Relaxed structures: K2TlPO4

In K2TlPO4, every K atom was replaced by Na, Rb or Cs. Each began in the structure of K2TlPO4, and the atoms and the lattice relaxed within its symmetry.

K2TlPO4 (Imm2), relaxed in r2SCAN:
{"group": "Imm2", "cell": {"a": 5.665, "b": 8.071, "c": 6.025}, "sites": [["K", "4d", 0, 0.2396, 0.0039], ["O", "4c", 0.2225, 0.5, 0.2938], ["O", "4d", 0, 0.3418, 0.5888], ["P", "2b", 0, 0.5, 0.4454], ["Tl", "2a", 0, 0, 0.4929]]}

K2TlPO4 (Imm2), relaxed in r2SCAN+D3(BJ)-ATM:
{"group": "Imm2", "cell": {"a": 5.635, "b": 8.019, "c": 5.99}, "sites": [["K", "4d", 0, 0.2399, 0.0052], ["O", "4c", 0.2234, 0.5, 0.2931], ["O", "4d", 0, 0.3409, 0.5897], ["P", "2b", 0, 0.5, 0.4455], ["Tl", "2a", 0, 0, 0.4897]]}

Na2TlPO4 (Imm2), unstable to distortion according to a learned potential, relaxed in PBEsol:
{"group": "Imm2", "cell": {"a": 5.401, "b": 7.755, "c": 5.67}, "sites": [["Na", "4d", 0, 0.2187, 0.975], ["O", "4c", 0.2355, 0.5, 0.3037], ["O", "4d", 0, 0.335, 0.616], ["P", "2b", 0, 0.5, 0.4614], ["Tl", "2a", 0, 0, 0.4607]]}

Rb2TlPO4 (Imm2), relaxed in r2SCAN:
{"group": "Imm2", "cell": {"a": 5.824, "b": 8.322, "c": 6.246}, "sites": [["O", "4c", 0.2169, 0.5, 0.2937], ["O", "4d", 0, 0.3462, 0.5783], ["P", "2b", 0, 0.5, 0.4408], ["Rb", "4d", 0, 0.2418, 0.0073], ["Tl", "2a", 0, 0, 0.5121]]}

Cs2TlPO4 (Imm2), unstable to distortion according to a learned potential, relaxed in r2SCAN:
{"group": "Imm2", "cell": {"a": 6.003, "b": 8.761, "c": 6.525}, "sites": [["Cs", "4d", 0, 0.2438, 0.008], ["O", "4c", 0.2109, 0.5, 0.2948], ["O", "4d", 0, 0.3536, 0.5671], ["P", "2b", 0, 0.5, 0.4363], ["Tl", "2a", 0, 0, 0.5353]]}

Cs2TlPO4 (Imm2), unstable to distortion according to a learned potential, relaxed in r2SCAN+D3(BJ)-ATM:
{"group": "Imm2", "cell": {"a": 5.988, "b": 8.684, "c": 6.488}, "sites": [["Cs", "4d", 0, 0.2437, 0.0087], ["O", "4c", 0.2113, 0.5, 0.2945], ["O", "4d", 0, 0.3524, 0.5682], ["P", "2b", 0, 0.5, 0.4366], ["Tl", "2a", 0, 0, 0.532]]}

Rb2TlPO4 (Imm2), held on the lattice of K2TlPO4, relaxed in r2SCAN:
{"group": "Imm2", "cell": {"a": 5.665, "b": 8.072, "c": 6.025}, "sites": [["O", "4c", 0.2219, 0.5, 0.2909], ["O", "4d", 0, 0.3419, 0.584], ["P", "2b", 0, 0.5, 0.4421], ["Rb", "4d", 0, 0.242, 0.0124], ["Tl", "2a", 0, 0, 0.4946]]}
